Relaxed structures: Im-3m Fe(100) on Pnma CaZrO3(010)

4 cells of Fe(100) on 1 of CaZrO3(010), with [010] along [001]; the film is strained by +1.0% and −2.4% in the plane and +0.8% along its normal. The learned potential PET-MAD placed the film on the substrate, for up to three pairs of terminations. DFT then relaxed up to 6 Å on each side of the interface, with the rest of the substrate held and the rest of the film rigid, and the same atoms of each slab alone.

The interface (Ca10Fe36O30Zr10), relaxed in r2SCAN+rVV10:
86
Lattice="5.572 0 0 0 5.7655 0 0 0 44.8" pbc="T T F"
O 3.321 2.58 6.638
O 5.037 5.459 6.639
Ca 2.929 0.346 6.817
Ca 5.432 3.229 6.818
O 1.045 1.763 8.158
O 1.741 4.645 8.156
Zr 0.021 0.01 8.574
Zr 2.767 2.892 8.574
O 3.823 1.065 8.997
O 4.538 3.946 8.994
O 0.596 0.247 10.616
Ca 5.514 2.579 10.622
O 2.19 3.131 10.616
Ca 2.843 5.461 10.622
O 3.882 1.151 12.146
O 4.475 4.034 12.146
Zr 0 0 12.6
Zr 2.786 2.883 12.6
O 1.096 1.732 13.055
O 1.69 4.615 13.055
Ca 2.711 0.302 14.6
O 3.383 2.644 14.6
Ca 0.075 3.185 14.6
O 4.975 5.527 14.6
O 1.096 1.732 16.145
O 1.69 4.615 16.145
Zr 0 0 16.6
Zr 2.786 2.883 16.6
O 3.882 1.151 17.054
O 4.475 4.034 17.054
O 0.597 0.239 18.599
Ca 5.497 2.581 18.599
O 2.189 3.122 18.599
Ca 2.861 5.464 18.599
O 3.89 1.151 20.128
O 4.469 4.033 20.129
Zr 2.781 2.869 20.592
Zr 0.005 5.752 20.591
O 1.094 1.724 21.084
O 1.692 4.607 21.084
O 3.385 2.635 22.575
O 4.972 5.518 22.575
Ca 2.712 0.278 22.657
Ca 0.073 3.161 22.655
O 1.173 1.626 24.225
O 1.613 4.509 24.226
Zr 5.535 0.01 24.555
Zr 2.822 2.893 24.556
O 3.817 1.075 24.852
O 4.54 3.959 24.852
Fe 1.327 1.435 26.62
Fe 1.458 4.318 26.62
Fe 4.151 1.349 26.735
Fe 4.207 4.232 26.735
Fe 0.004 2.819 28.142
Fe 2.752 2.827 28.061
Fe 0.032 5.71 28.062
Fe 2.781 5.702 28.142
Fe 1.391 1.378 29.55
Fe 4.173 1.374 29.542
Fe 1.394 4.261 29.55
Fe 4.184 4.257 29.542
Fe 2.784 2.817 30.996
Fe 5.569 2.818 30.996
Fe 0.001 5.699 30.996
Fe 2.787 5.701 30.996
Fe 1.392 1.376 32.431
Fe 4.178 1.376 32.431
Fe 1.392 4.259 32.431
Fe 4.178 4.259 32.431
Fe 2.785 2.818 33.87
Fe 5.571 2.818 33.87
Fe 2.785 5.701 33.87
Fe 5.571 5.701 33.87
Fe 1.392 1.376 35.309
Fe 4.178 1.376 35.309
Fe 1.392 4.259 35.309
Fe 4.178 4.259 35.309
Fe 2.785 2.818 36.748
Fe 5.571 2.818 36.748
Fe 2.785 5.701 36.748
Fe 5.571 5.701 36.748
Fe 1.392 1.376 38.187
Fe 4.178 1.376 38.187
Fe 1.392 4.259 38.187
Fe 4.178 4.259 38.187

The strained slab of Im-3m Fe(100) alone (Fe36), relaxed in r2SCAN+rVV10:
36
Lattice="5.572 0 0 0 5.7655 0 0 0 25.6" pbc="T T F"
Fe 1.392 1.374 7.064
Fe 4.178 1.374 7.064
Fe 1.392 4.257 7.064
Fe 4.178 4.257 7.064
Fe 2.785 2.816 8.451
Fe 5.571 2.816 8.451
Fe 2.785 5.699 8.451
Fe 5.571 5.699 8.451
Fe 1.392 1.375 9.916
Fe 4.178 1.375 9.916
Fe 1.392 4.257 9.916
Fe 4.178 4.257 9.916
Fe 2.785 2.816 11.356
Fe 5.571 2.816 11.356
Fe 2.785 5.699 11.356
Fe 5.571 5.699 11.356
Fe 1.392 1.375 12.8
Fe 4.178 1.375 12.8
Fe 1.392 4.257 12.8
Fe 4.178 4.257 12.8
Fe 2.785 2.816 14.239
Fe 5.571 2.816 14.239
Fe 2.785 5.699 14.239
Fe 5.571 5.699 14.239
Fe 1.392 1.375 15.678
Fe 4.178 1.375 15.678
Fe 1.392 4.257 15.678
Fe 4.178 4.257 15.678
Fe 2.785 2.816 17.116
Fe 5.571 2.816 17.116
Fe 2.785 5.699 17.116
Fe 5.571 5.699 17.116
Fe 1.392 1.375 18.555
Fe 4.178 1.375 18.555
Fe 1.392 4.257 18.555
Fe 4.178 4.257 18.555
